Relaxed structures from a DFT study of interstitial H near the interface of Si3N4 on the polar faces of Al0.25Ga0.75N

They can include metastable forms and reference structures, such as a clean host or a free molecule. Learned potentials proposed many of the starting structures, and made any amorphous part.

A periodic cell (Al20Ga55H22N146Si50, charge +1), relaxed in r2SCAN:
293
Lattice="11.4786 0 0 -0.4415 11.4701 0 -0.3003 -0.2072 23.7841" pbc="T T T"
H 7.25 10.341 0.012
N 10.185 1.21 0.464
N 0.034 6.652 0.528
N 9.159 4.419 0.667
N 6.98 1.994 0.784
N 3.824 2.728 0.829
N 0.737 3.538 0.836
N 6.081 5.041 0.76
N 2.119 8.914 0.831
N 10.554 9.697 0.808
N 4.296 11.094 0.774
N 1.631 0.427 0.947
N 3.096 5.825 0.946
N 8.296 7.384 0.909
N 5.236 8.058 0.9
N 7.456 10.438 0.997
Ga 8.734 2.508 1.221
Al 0.389 1.681 1.321
Ga 10.129 7.876 1.312
Al 9.237 10.98 1.296
Ga 6.525 0.291 1.414
Ga 3.355 0.907 1.426
Ga 5.68 3.206 1.383
Ga 2.58 4.114 1.422
Ga 10.928 4.907 1.351
Ga 7.824 5.586 1.429
Al 4.762 6.286 1.436
Ga 1.783 7.068 1.356
Al 0.831 10.198 1.4
Ga 6.98 8.647 1.526
Ga 3.895 9.346 1.485
N 0.336 1.764 3.25
N 8.78 2.524 3.242
N 9.217 10.946 3.221
N 10.927 4.887 3.274
N 10.095 7.858 3.279
N 0.851 10.089 3.317
N 6.516 0.217 3.365
N 3.478 0.973 3.383
N 5.648 3.336 3.351
N 2.554 4.072 3.392
N 7.815 5.559 3.357
N 4.818 6.342 3.365
N 1.73 7.128 3.362
N 6.943 8.623 3.438
N 3.89 9.335 3.413
Ga 0.745 3.563 3.768
Ga 1.672 0.454 3.899
Ga 10.076 1.245 3.927
Ga 6.985 2.023 3.915
Ga 9.178 4.294 3.931
Al 3.038 5.848 3.901
Ga 10.536 9.661 3.919
Ga 3.896 2.771 3.971
Al 6.081 5.071 3.964
Ga -0.037 6.638 3.97
Ga 8.326 7.354 3.962
Al 5.212 8.094 4.001
Al 2.133 8.872 3.985
Ga 7.444 10.442 3.955
Ga 4.335 11.158 4.027
H 1.592 2.886 5.536
N 3.018 5.879 5.841
N 1.678 0.479 5.888
N 10.066 1.21 5.886
N 6.981 1.964 5.891
N 3.874 2.775 5.929
N 0.824 3.47 5.881
N 9.284 4.288 5.883
N 6.116 5.049 5.852
N -0.012 6.543 5.924
N 8.342 7.359 5.9
N 5.195 8.149 5.882
N 2.164 8.865 5.889
N 10.535 9.649 5.874
N 7.409 10.457 5.91
N 4.357 11.147 5.981
Al 6.541 0.218 6.529
Ga 8.748 2.497 6.513
Ga 5.68 3.264 6.531
Al 10.994 4.809 6.505
Ga 7.89 5.558 6.49
Ga 4.808 6.352 6.517
Al 1.728 7.117 6.491
Ga 10.117 7.868 6.526
Ga 6.981 8.646 6.5
Al 3.894 9.38 6.523
Ga 0.83 10.142 6.548
Ga 9.188 10.891 6.543
Ga 3.447 0.971 6.577
Ga 0.302 1.618 6.633
Ga 2.715 4.163 6.622
N 6.537 0.218 8.431
N 8.759 2.499 8.45
N 11.017 4.772 8.384
N 7.839 5.549 8.422
N 1.734 7.099 8.377
N 6.951 8.625 8.441
N 3.925 9.334 8.409
N 3.419 1.008 8.531
N 5.631 3.287 8.486
N 2.625 4.021 8.521
N 4.836 6.32 8.473
N 10.116 7.903 8.463
N 0.847 10.194 8.517
N 9.212 10.909 8.491
N 0.409 1.691 8.555
Ga 9.211 4.307 9.025
Ga -0.029 6.598 9.025
Ga 8.321 7.359 9.013
Al 5.228 8.098 9.034
Ga 10.068 1.224 9.137
Ga 6.98 1.999 9.098
Al 3.913 2.752 9.129
Al 6.117 5.034 9.053
Ga 3.034 5.844 9.123
Ga 2.158 8.864 9.119
Ga 7.425 10.407 9.09
Ga 4.313 11.136 9.074
Al 1.724 0.445 9.191
Ga 0.846 3.513 9.151
Ga 10.561 9.689 9.196
N 9.205 4.312 10.943
N 6.135 5.002 10.943
N -0.011 6.637 10.942
N 8.347 7.382 10.918
N 5.213 8.09 10.915
N 3.909 2.764 11.016
N 7.431 10.413 11.047
N 4.264 11.052 11.009
N 1.688 0.452 11.102
N 10.067 1.293 11.066
N 7.042 1.984 11.063
N 0.824 3.493 11.134
N 2.972 5.848 11.052
N 2.181 8.808 11.079
N 10.56 9.754 11.208
Ga 10.971 4.867 11.538
Ga 6.466 0.17 11.598
Al 8.787 2.582 11.586
Ga 5.676 3.233 11.647
Ga 7.868 5.622 11.584
Ga 4.795 6.277 11.568
Ga 10.101 7.898 11.603
Ga 6.986 8.597 11.566
Al 3.931 9.269 11.615
Ga 3.476 0.966 11.729
Al 0.353 1.703 11.667
Al 1.671 7.074 11.685
Ga 2.611 4.059 11.797
Ga 9.129 11.021 11.775
Ga 0.944 10.114 11.882
H 0.227 1.509 13.241
H 3.695 1.119 13.3
N 6.095 0.02 13.426
N 8.942 2.951 13.387
N 6.98 8.286 13.449
N 10.795 5.204 13.455
N 8.077 5.775 13.495
N 5.014 6.114 13.459
N 1.393 7.156 13.549
N 9.993 7.821 13.493
N 4.058 8.698 13.557
N 5.579 3.148 13.733
N 2.954 4.284 13.662
N 9.025 -0.003 13.804
N 1.573 9.835 13.814
H -0.016 4.539 13.881
Si 9.147 4.571 13.94
H 6.551 3.401 13.951
Si 8.395 7.421 14.008
Si 5.49 7.625 14.048
H 4.26 9.631 13.954
Si -0.214 6.847 14.12
Si 4.557 4.663 14.22
H 0.446 2.654 14.3
Si 2.382 8.348 14.32
H 9.324 10.975 14.362
Si 5.614 1.351 14.462
Si 6.959 11.187 14.488
Si 8.842 1.727 14.569
N 0.551 3.397 15.005
Si 2.172 3.905 15.125
Si 0.895 10.611 15.109
N 7.267 1.389 15.151
N 1.526 0.813 15.375
N 10.668 10.655 15.529
N 9.201 4.326 15.606
N 3.371 2.746 15.71
N 8.463 7.863 15.712
N 4.66 0.473 15.773
N 10.097 1.843 15.769
N 5.687 7.661 15.757
N 6.587 10.182 15.79
N 4.709 4.845 15.949
N -0.385 6.798 15.869
Si 10.616 3.464 16.031
N 2.805 8.053 16.007
Si -0.1 0.814 16.137
Si 3.022 1.185 16.144
H 9.04 5.119 16.214
N 1.948 5.262 16.247
Si 7.034 8.594 16.298
Si 9.803 7.591 16.75
N 1.281 10.028 16.748
Si 4.538 3.353 16.844
Si 4.369 7.936 16.75
Si 5.267 10.87 16.781
H 6.427 2.079 16.932
Si 0.498 5.758 17.007
Si 3.44 5.403 17.056
Si -0.37 10.204 17.15
N 4.242 9.583 17.387
N 11.073 4.216 17.471
Si 2.506 9.173 17.453
N 5.697 2.376 17.586
H 6.805 6.052 17.691
N 2.59 1.36 17.791
N 10.296 8.922 17.793
N -0.148 0.321 17.861
N 9.394 6.44 17.941
N 6.851 0.127 18.033
N 4.05 6.71 17.955
N 7.08 8.772 18.01
N 3.489 4.013 18.057
H 2.027 0.625 18.193
N 0.602 6.754 18.443
H 8.744 2.145 18.496
Si 7.923 5.999 18.646
Si 7.369 10.365 18.736
Si 2.663 2.741 18.793
Si 10.057 3.893 18.908
Si 5.917 1.283 19.01
N 9.636 2.212 18.98
N 8.349 4.435 19.194
Si 10.562 6.519 19.224
N 2.103 8.858 19.19
Si 10.355 0.69 19.271
N 8.974 10.676 19.361
Si 10.107 9.303 19.495
Si 6.494 8.131 19.572
Si 4.267 6.287 19.676
N 4.974 -0.053 19.812
N 1.286 3.035 19.822
Si 1.601 7.277 19.792
N 10.922 4.986 19.936
N 3.795 2.316 19.989
N 5.418 4.913 20.021
N 2.558 5.867 20.131
N 7.492 6.868 20.102
N 4.887 7.932 20.128
N 6.391 2.485 20.234
N 9.895 7.778 20.171
N 6.633 9.76 20.174
Si 7.1 4.054 20.287
N 2.134 0.327 20.366
Si 1.711 10.072 20.434
Si 1.12 4.663 20.465
N -0.033 9.895 20.454
Si 3.767 0.752 20.648
Si 4.886 3.38 20.61
Si 4.776 9.744 20.656
Si 1.119 1.604 20.904
N 10.979 0.944 20.995
H -0.394 10.707 20.971
Si 8.687 7.384 21.319
N 0.702 7.382 21.415
H 0.161 8.247 21.372
N 3.131 9.885 21.532
Si 7.255 10.101 21.77
N 8.357 0.293 22.005
N 7.337 4.333 22.029
N 0.77 4.84 22.183
N 9.54 6.039 22.214
N 8.202 8.755 22.181
H 7.548 0.844 22.314
N 4.064 0.952 22.331
N 4.499 3.661 22.268
N 5.526 10.156 22.265
Si 9.796 1.267 22.354
N 1.655 2.303 22.398
N 10.098 3.047 22.373
H 5.465 6.16 22.392
Si -0.169 6.255 22.485
Si 8.946 4.417 22.672
Si 5.756 4.767 22.785
Si 4.042 10.837 22.804
Si 3.415 2.424 22.887
Si 0.359 3.361 22.887
H 1.895 8.689 23.592
H 10.201 9.466 23.567
H 7.938 7.34 23.681
H 4.964 7.912 23.663

A periodic cell (Al20Ga55H22N146Si50, charge +1), relaxed in r2SCAN:
293
Lattice="11.4786 0 0 -0.4415 11.4701 0 -0.3003 -0.2072 23.7841" pbc="T T T"
H 7.253 10.318 0.008
N 10.191 1.199 0.465
N 0.035 6.634 0.536
N 9.166 4.409 0.67
N 6.993 1.976 0.768
N 3.826 2.712 0.838
N 0.74 3.521 0.843
N 6.084 5.032 0.757
N 2.122 8.893 0.829
N 10.559 9.683 0.806
N 4.304 11.073 0.769
N 1.633 0.413 0.934
N 8.296 7.375 0.906
N 5.233 8.034 0.897
N 7.459 10.421 0.992
N 3.081 5.784 1.081
Ga 8.744 2.497 1.223
Al 0.391 1.663 1.329
Ga 10.128 7.865 1.32
Al 9.24 10.965 1.293
Ga 6.534 0.276 1.411
Ga 3.359 0.873 1.41
Ga 5.704 3.194 1.365
Ga 2.554 4.061 1.386
Ga 10.931 4.89 1.373
Ga 7.831 5.579 1.431
Ga 1.761 7.062 1.383
Al 0.833 10.185 1.4
Al 4.775 6.268 1.457
Ga 6.979 8.634 1.53
Ga 3.898 9.326 1.484
N 0.345 1.744 3.248
N 8.802 2.521 3.237
N 9.222 10.936 3.215
N 5.703 3.331 3.33
N 10.928 4.876 3.287
N 10.098 7.852 3.281
N 0.857 10.09 3.313
N 6.528 0.211 3.361
N 3.497 0.934 3.361
N 7.817 5.562 3.355
N 4.843 6.348 3.372
N 1.718 7.142 3.372
N 6.948 8.622 3.438
N 3.895 9.316 3.41
N 2.577 4.076 3.47
Ga 1.683 0.448 3.918
Ga 10.08 1.224 3.935
Ga 7.03 2.006 3.924
Ga 0.619 3.498 3.938
Ga 9.167 4.3 3.946
Al 3.061 5.916 3.895
Ga 10.544 9.656 3.924
Ga 4.051 2.646 3.97
Al 6.094 5.072 3.977
Ga -0.045 6.631 3.996
Ga 8.33 7.355 3.972
Al 5.228 8.094 4.016
Al 2.131 8.879 3.998
Ga 7.456 10.435 3.963
Ga 4.357 11.122 4.029
H 2.507 3.819 4.459
N 2.998 5.85 5.83
N 1.694 0.47 5.882
N 10.098 1.234 5.883
N 6.988 1.965 5.891
N 3.893 2.763 5.9
N 0.778 3.555 5.887
N 9.253 4.307 5.89
N 6.108 5.049 5.854
N -0.032 6.566 5.937
N 8.336 7.367 5.905
N 5.192 8.139 5.89
N 2.164 8.864 5.894
N 10.536 9.66 5.873
N 7.423 10.463 5.912
N 4.369 11.137 5.976
Al 6.55 0.218 6.531
Ga 8.763 2.505 6.514
Ga 5.677 3.269 6.539
Al 10.98 4.814 6.523
Ga 7.875 5.568 6.501
Ga 4.777 6.33 6.519
Al 1.721 7.106 6.491
Ga 10.111 7.884 6.535
Ga 6.979 8.652 6.508
Al 3.894 9.373 6.529
Ga 9.211 10.921 6.544
Ga 3.452 0.967 6.566
Ga 0.384 1.741 6.558
Ga 2.574 4.073 6.575
Ga 0.829 10.152 6.553
N 6.538 0.221 8.43
N 8.759 2.507 8.449
N 10.996 4.793 8.412
N 7.828 5.558 8.43
N 1.729 7.1 8.377
N 6.947 8.631 8.446
N 3.923 9.335 8.412
N 3.423 1.009 8.519
N 0.419 1.708 8.521
N 5.63 3.288 8.487
N 2.612 4.011 8.496
N 4.828 6.32 8.472
N 10.108 7.916 8.471
N 0.847 10.198 8.518
N 9.213 10.92 8.49
Ga 9.201 4.316 9.033
Ga -0.037 6.608 9.03
Ga 8.317 7.365 9.02
Al 5.224 8.097 9.033
Ga 10.087 1.239 9.113
Ga 6.983 2.001 9.097
Al 3.904 2.757 9.116
Ga 0.835 3.519 9.147
Al 6.109 5.038 9.055
Ga 3.024 5.829 9.103
Ga 2.155 8.864 9.117
Ga 7.429 10.414 9.088
Ga 4.312 11.139 9.07
Al 1.719 0.459 9.172
Ga 10.56 9.699 9.196
N 6.129 5.004 10.944
N -0.015 6.645 10.948
N 8.345 7.385 10.924
N 5.212 8.09 10.916
N 3.905 2.767 11.007
N 9.196 4.316 10.951
N 2.967 5.845 11.041
N 7.431 10.415 11.045
N 4.263 11.054 11.006
N 1.687 0.458 11.091
N 10.07 1.299 11.053
N 7.041 1.985 11.062
N 0.819 3.498 11.135
N 2.18 8.81 11.079
N 10.559 9.759 11.209
Ga 10.967 4.872 11.534
Ga 6.465 0.172 11.594
Al 8.788 2.583 11.582
Ga 5.672 3.233 11.64
Ga 7.862 5.624 11.587
Ga 4.786 6.276 11.563
Ga 10.1 7.904 11.606
Ga 6.984 8.6 11.567
Al 3.929 9.271 11.611
Ga 3.474 0.97 11.719
Al 0.352 1.707 11.66
Al 1.67 7.075 11.681
Ga 2.606 4.06 11.791
Ga 9.131 11.029 11.763
Ga 0.944 10.12 11.873
H 0.228 1.504 13.236
H 3.702 1.121 13.292
N 6.095 0.014 13.423
N 8.943 2.947 13.387
N 10.794 5.204 13.456
N 8.075 5.773 13.499
N 5.009 6.112 13.457
N 1.395 7.154 13.549
N 9.993 7.821 13.497
N 6.98 8.286 13.451
N 4.058 8.697 13.557
N 5.579 3.145 13.729
N 2.955 4.278 13.661
N 9.024 -0.002 13.801
N 1.575 9.835 13.814
H 6.551 3.396 13.946
H -0.015 4.537 13.876
Si 9.147 4.568 13.938
Si 8.396 7.418 14.008
Si 5.489 7.622 14.046
H 4.261 9.631 13.953
Si -0.212 6.844 14.119
Si 4.558 4.659 14.216
H 0.445 2.652 14.298
Si 2.383 8.346 14.317
H 9.324 10.973 14.354
Si 5.612 1.347 14.455
Si 6.959 11.184 14.485
Si 8.841 1.724 14.568
N 0.552 3.392 15.005
N 7.264 1.385 15.149
Si 2.173 3.899 15.123
Si 0.896 10.608 15.108
N 1.526 0.809 15.378
N 10.669 10.651 15.531
N 9.202 4.322 15.606
N 3.372 2.741 15.712
N 8.465 7.858 15.714
N 4.66 0.467 15.772
N 10.095 1.839 15.771
N 5.688 7.656 15.757
N 6.589 10.178 15.789
N 4.711 4.839 15.949
N -0.382 6.794 15.871
Si 10.617 3.46 16.03
N 2.807 8.048 16.007
Si -0.1 0.81 16.136
Si 3.024 1.179 16.145
H 9.041 5.116 16.212
N 1.951 5.254 16.249
Si 7.036 8.589 16.295
Si 9.806 7.586 16.749
Si 4.37 7.931 16.749
N 1.283 10.025 16.749
Si 4.541 3.347 16.843
Si 5.268 10.864 16.777
H 6.427 2.07 16.929
Si 0.501 5.753 17.005
Si 3.444 5.395 17.055
Si -0.368 10.199 17.15
N 4.245 9.577 17.39
N 11.074 4.21 17.473
Si 2.508 9.168 17.45
N 5.701 2.37 17.586
H 6.808 6.045 17.693
N 2.597 1.352 17.795
N 10.3 8.916 17.795
N -0.146 0.316 17.862
N 9.398 6.434 17.942
N 6.857 0.121 18.032
N 4.052 6.704 17.955
N 7.084 8.766 18.009
N 3.495 4.007 18.06
H 2.031 0.617 18.193
N 0.606 6.745 18.446
H 8.756 2.138 18.48
Si 7.927 5.993 18.646
Si 7.373 10.358 18.734
Si 2.666 2.736 18.793
Si 10.062 3.886 18.909
Si 5.925 1.276 19.008
N 9.639 2.205 18.983
N 8.353 4.429 19.197
Si 10.566 6.512 19.224
N 2.106 8.85 19.191
Si 10.358 0.683 19.27
N 8.978 10.669 19.364
Si 10.111 9.296 19.496
Si 6.5 8.124 19.569
Si 4.271 6.281 19.674
N 4.98 -0.057 19.814
N 1.288 3.028 19.824
Si 1.605 7.27 19.792
N 10.926 4.979 19.94
N 3.789 2.313 20
N 5.421 4.907 20.028
N 2.562 5.861 20.136
N 7.497 6.862 20.102
N 4.892 7.925 20.128
N 6.391 2.479 20.235
N 9.902 7.77 20.174
N 6.638 9.754 20.172
Si 7.104 4.047 20.287
N 2.139 0.319 20.37
Si 1.715 10.063 20.434
Si 1.124 4.657 20.466
N -0.029 9.887 20.458
Si 3.771 0.745 20.65
Si 4.888 3.373 20.611
Si 4.782 9.736 20.652
Si 1.123 1.597 20.904
N 10.983 0.938 20.997
H -0.39 10.699 20.974
Si 8.692 7.378 21.318
N 0.707 7.373 21.422
H 0.165 8.238 21.378
N 3.137 9.876 21.53
Si 7.261 10.093 21.767
N 8.363 0.285 22.007
N 7.343 4.326 22.031
N 0.778 4.833 22.191
N 9.544 6.032 22.218
N 8.208 8.748 22.18
H 7.556 0.832 22.332
N 4.069 0.94 22.335
N 4.502 3.652 22.275
N 5.532 10.145 22.262
Si 9.802 1.255 22.355
N 1.659 2.296 22.401
N 10.105 3.039 22.38
H 5.463 6.153 22.392
Si -0.167 6.247 22.489
Si 8.951 4.411 22.677
Si 5.763 4.761 22.781
Si 4.049 10.821 22.8
Si 3.419 2.41 22.884
Si 0.358 3.35 22.886
H 1.894 8.666 23.591
H 10.205 9.449 23.565
H 7.941 7.335 23.679
H 4.968 7.89 23.66

A periodic cell (Al20Ga55H22N146Si50, charge +1), relaxed in r2SCAN:
293
Lattice="11.4786 0 0 -0.4415 11.4701 0 -0.3003 -0.2072 23.7841" pbc="T T T"
H 7.255 10.333 0.013
N 10.191 1.209 0.471
N 0.035 6.637 0.532
N 9.167 4.411 0.672
N 6.984 1.988 0.783
N 3.826 2.722 0.83
N 0.745 3.526 0.832
N 6.084 5.032 0.761
N 2.123 8.909 0.822
N 10.558 9.695 0.8
N 4.3 11.087 0.773
N 1.632 0.426 0.946
N 8.287 7.374 0.901
N 5.235 8.049 0.899
N 3.098 5.809 0.952
N 7.461 10.43 0.998
Ga 8.737 2.501 1.225
Al 0.397 1.685 1.341
Ga 1.792 7.061 1.337
Ga 10.121 7.872 1.273
Al 9.241 10.98 1.293
Ga 6.529 0.285 1.413
Ga 3.358 0.902 1.425
Ga 5.681 3.196 1.384
Ga 2.571 4.099 1.445
Ga 10.941 4.87 1.373
Ga 7.827 5.573 1.428
Al 4.763 6.275 1.435
Al 0.836 10.196 1.394
Ga 6.977 8.642 1.524
Ga 3.898 9.34 1.482
N 8.785 2.52 3.244
N 9.222 10.946 3.219
N 0.351 1.761 3.264
N 5.655 3.326 3.349
N 10.954 4.855 3.295
N 10.075 7.871 3.256
N 0.857 10.082 3.312
N 6.524 0.211 3.364
N 3.487 0.962 3.377
N 2.566 4.065 3.402
N 7.82 5.551 3.358
N 4.822 6.336 3.364
N 1.729 7.128 3.353
N 6.942 8.619 3.439
N 3.893 9.327 3.412
Ga -0.064 6.649 3.846
Ga 1.683 0.454 3.902
Ga 10.09 1.249 3.928
Ga 6.99 2.018 3.916
Ga 0.797 3.517 3.948
Ga 9.191 4.287 3.934
Al 3.044 5.838 3.897
Ga 8.315 7.345 3.945
Ga 10.542 9.669 3.898
Ga 3.897 2.76 3.978
Al 6.081 5.059 3.961
Al 5.212 8.085 4
Al 2.137 8.87 3.981
Ga 7.45 10.441 3.953
Ga 4.341 11.152 4.022
H 0.8 5.767 5.565
N 6.102 5.043 5.849
N 2.989 5.856 5.843
N 1.694 0.464 5.881
N 10.098 1.226 5.886
N 6.98 1.955 5.892
N 3.89 2.756 5.924
N 0.765 3.549 5.918
N 9.226 4.284 5.893
N 0.08 6.446 5.88
N 8.348 7.344 5.891
N 5.194 8.13 5.884
N 2.178 8.879 5.89
N 10.552 9.645 5.861
N 7.428 10.452 5.911
N 4.373 11.138 5.976
Al 6.548 0.214 6.526
Ga 8.743 2.478 6.512
Ga 5.666 3.256 6.531
Ga 2.575 4.046 6.533
Ga 7.86 5.544 6.498
Ga 4.783 6.318 6.514
Al 1.818 7.169 6.547
Ga 6.969 8.648 6.499
Al 3.912 9.386 6.522
Ga 9.207 10.927 6.539
Ga 3.456 0.968 6.561
Ga 0.387 1.728 6.557
Al 10.913 4.7 6.578
Ga 10.024 7.962 6.56
Ga 0.843 10.162 6.553
N 6.542 0.211 8.428
N 10.982 4.779 8.436
N 7.825 5.547 8.428
N 1.734 7.105 8.399
N 6.953 8.618 8.438
N 3.927 9.329 8.408
N 3.423 1 8.521
N 0.418 1.697 8.524
N 8.757 2.494 8.451
N 5.631 3.281 8.487
N 2.609 4.007 8.486
N 4.828 6.314 8.47
N 10.118 7.892 8.454
N 0.85 10.19 8.519
N 9.219 10.904 8.486
Ga -0.029 6.589 9.037
Ga 8.308 7.346 9.024
Al 5.225 8.089 9.032
Ga 10.088 1.23 9.116
Ga 6.978 1.992 9.098
Al 3.901 2.753 9.109
Ga 9.183 4.299 9.051
Al 6.103 5.027 9.056
Ga 3.031 5.808 9.106
Ga 2.165 8.872 9.136
Ga 7.43 10.405 9.088
Ga 4.314 11.136 9.07
Al 1.722 0.454 9.175
Ga 0.847 3.504 9.152
Ga 10.57 9.698 9.204
N 6.129 4.998 10.944
N -0.015 6.638 10.947
N 8.349 7.378 10.921
N 5.213 8.085 10.914
N 3.904 2.762 11.003
N 9.192 4.309 10.961
N 2.967 5.839 11.042
N 7.433 10.408 11.043
N 4.265 11.048 11.005
N 1.686 0.45 11.092
N 10.068 1.291 11.054
N 7.039 1.979 11.063
N 0.818 3.49 11.139
N 2.184 8.806 11.087
N 10.56 9.749 11.206
Ga 10.966 4.862 11.539
Ga 6.466 0.166 11.595
Al 8.785 2.573 11.588
Ga 5.669 3.226 11.641
Ga 7.858 5.618 11.595
Ga 4.786 6.271 11.565
Ga 10.101 7.897 11.611
Ga 6.985 8.595 11.568
Al 3.935 9.268 11.618
Ga 3.474 0.965 11.718
Al 0.351 1.699 11.664
Al 1.673 7.069 11.684
Ga 2.607 4.053 11.794
Ga 9.129 11.023 11.77
Ga 0.948 10.116 11.884
H 0.223 1.492 13.237
H 3.694 1.114 13.29
N 6.096 0.012 13.424
N 8.944 2.944 13.389
N 6.981 8.281 13.449
N 10.794 5.2 13.457
N 8.075 5.77 13.502
N 5.01 6.11 13.456
N 1.394 7.151 13.549
N 9.993 7.817 13.497
N 4.06 8.694 13.558
N 5.579 3.141 13.728
N 2.955 4.278 13.66
N 9.027 -0.008 13.801
N 1.573 9.831 13.815
H 6.551 3.393 13.944
H -0.017 4.533 13.88
Si 9.147 4.564 13.942
Si 8.396 7.416 14.012
Si 5.49 7.619 14.048
H 4.262 9.627 13.957
Si -0.212 6.841 14.122
Si 4.558 4.657 14.218
H 0.447 2.647 14.3
Si 2.383 8.343 14.32
H 9.326 10.969 14.358
Si 5.615 1.345 14.459
Si 6.96 11.18 14.486
Si 8.844 1.72 14.571
N 0.552 3.391 15.003
N 7.267 1.382 15.149
Si 2.174 3.899 15.124
Si 0.896 10.606 15.11
N 1.527 0.807 15.375
N 10.67 10.649 15.531
N 9.202 4.319 15.608
N 3.373 2.74 15.708
N 8.465 7.859 15.715
N 4.662 0.466 15.77
N 10.099 1.836 15.77
N 5.689 7.655 15.757
N 6.589 10.176 15.789
N 4.711 4.839 15.947
N -0.383 6.793 15.871
Si 10.618 3.458 16.032
N 2.807 8.047 16.006
Si -0.098 0.808 16.138
Si 3.025 1.179 16.143
H 9.041 5.111 16.216
N 1.951 5.256 16.246
Si 7.036 8.589 16.3
N 1.283 10.022 16.749
Si 4.541 3.348 16.842
Si 9.805 7.586 16.752
Si 4.371 7.93 16.75
Si 5.269 10.865 16.78
H 6.431 2.073 16.932
Si 0.501 5.752 17.007
Si 3.443 5.397 17.055
Si -0.368 10.198 17.152
N 4.244 9.577 17.387
N 11.076 4.21 17.471
Si 2.508 9.167 17.454
N 5.7 2.37 17.585
H 6.809 6.046 17.693
N 2.595 1.353 17.791
N 10.299 8.917 17.795
N -0.144 0.315 17.862
N 9.397 6.434 17.942
N 6.853 0.121 18.033
N 4.053 6.704 17.954
N 7.082 8.767 18.011
N 3.492 4.007 18.055
H 2.033 0.617 18.193
N 0.605 6.748 18.443
H 8.747 2.14 18.495
Si 7.926 5.993 18.648
Si 7.371 10.36 18.737
Si 2.667 2.735 18.791
Si 10.061 3.887 18.909
Si 5.918 1.278 19.011
N 9.64 2.206 18.978
N 8.353 4.429 19.198
Si 10.566 6.513 19.225
N 2.106 8.851 19.191
Si 10.358 0.685 19.273
N 8.977 10.671 19.363
Si 10.11 9.297 19.498
Si 6.498 8.126 19.573
Si 4.271 6.281 19.676
N 4.978 -0.06 19.814
N 1.291 3.029 19.82
Si 1.605 7.27 19.793
N 10.927 4.98 19.936
N 3.801 2.309 19.985
N 5.423 4.907 20.021
N 2.562 5.861 20.131
N 7.496 6.863 20.103
N 4.89 7.926 20.128
N 6.395 2.479 20.234
N 9.899 7.772 20.173
N 6.637 9.755 20.176
Si 7.106 4.047 20.29
N 2.139 0.32 20.365
Si 1.715 10.066 20.435
Si 1.125 4.656 20.465
N -0.03 9.889 20.457
Si 3.771 0.747 20.649
Si 4.89 3.374 20.61
Si 4.779 9.738 20.657
Si 1.123 1.598 20.904
N 10.983 0.939 20.996
H -0.39 10.703 20.971
Si 8.691 7.378 21.32
N 0.705 7.373 21.416
H 0.164 8.238 21.374
N 3.135 9.879 21.534
Si 7.259 10.095 21.772
N 8.364 0.286 22.011
N 7.342 4.326 22.032
N 0.775 4.833 22.183
N 9.543 6.033 22.216
N 8.206 8.748 22.182
H 7.554 0.84 22.317
N 4.068 0.947 22.331
N 4.502 3.654 22.268
N 5.529 10.15 22.266
Si 9.802 1.262 22.359
N 1.661 2.297 22.394
N 10.103 3.041 22.374
H 5.468 6.152 22.393
Si -0.166 6.244 22.486
Si 8.952 4.409 22.677
Si 5.759 4.759 22.786
Si 4.046 10.832 22.804
Si 3.417 2.419 22.89
Si 0.366 3.353 22.888
H 1.903 8.692 23.584
H 10.211 9.479 23.558
H 7.915 7.326 23.674
H 4.964 7.903 23.662
